Relaxed point defects in W4CuSi7 (P4mm)

Each is one defect in a periodic cell, named by the atoms that it adds and removes. Nearby atoms may have rearranged, and its site needn't be the most stable one. Unless it was free, the lattice is the bulk crystal's, which may come from another functional.

One interstitial H atom (Cu4HSi28W16), relaxed in r2SCAN with the lattice free:
49
Lattice="9.0216 0.0016 -0.0027 0.0016 9.0216 -0.0027 4.5092 4.5092 7.9651" pbc="T T T"
W 2.237 2.256 0.003
Si 4.527 2.241 1.343
Si 8.978 2.301 1.335
Si 2.222 4.546 1.343
Si 9.002 6.752 1.35
Si 2.282 8.997 1.335
Si 6.732 9.021 1.35
Si 6.742 4.515 1.359
Si 4.495 6.761 1.359
Cu 8.914 8.933 2.523
Si 2.348 2.367 2.64
Cu 4.49 4.51 2.553
Cu 9.002 4.514 2.554
Cu 4.495 9.021 2.554
Si 6.748 2.253 2.684
Si 2.233 6.767 2.684
Si 6.746 6.765 2.686
H 10.079 10.098 3.044
W 6.748 4.509 4.019
W 11.257 4.516 4.02
W 4.49 6.767 4.019
W 9.002 6.758 4.028
W 6.739 9.022 4.028
W 11.25 9.017 4.014
W 4.497 11.277 4.02
W 8.998 11.27 4.014
Si 4.493 4.512 5.235
Si 9.002 4.507 5.232
Si 4.488 9.021 5.232
Si 6.744 6.764 5.302
Si 11.256 6.77 5.301
Si 8.988 9.008 5.261
Si 6.75 11.276 5.301
Si 11.264 11.284 5.309
Si 6.747 4.513 6.624
Si 11.263 4.512 6.627
Si 4.494 6.767 6.624
Si 8.998 6.757 6.627
Si 6.738 9.017 6.627
Si 11.256 9.023 6.628
Si 4.493 11.283 6.627
Si 9.004 11.275 6.628
W 4.495 4.515 7.882
W 9.006 4.505 7.877
W 11.259 6.768 7.947
W 4.486 9.025 7.877
W 8.999 9.018 7.879
W 6.749 11.278 7.947
W 11.258 11.277 7.95
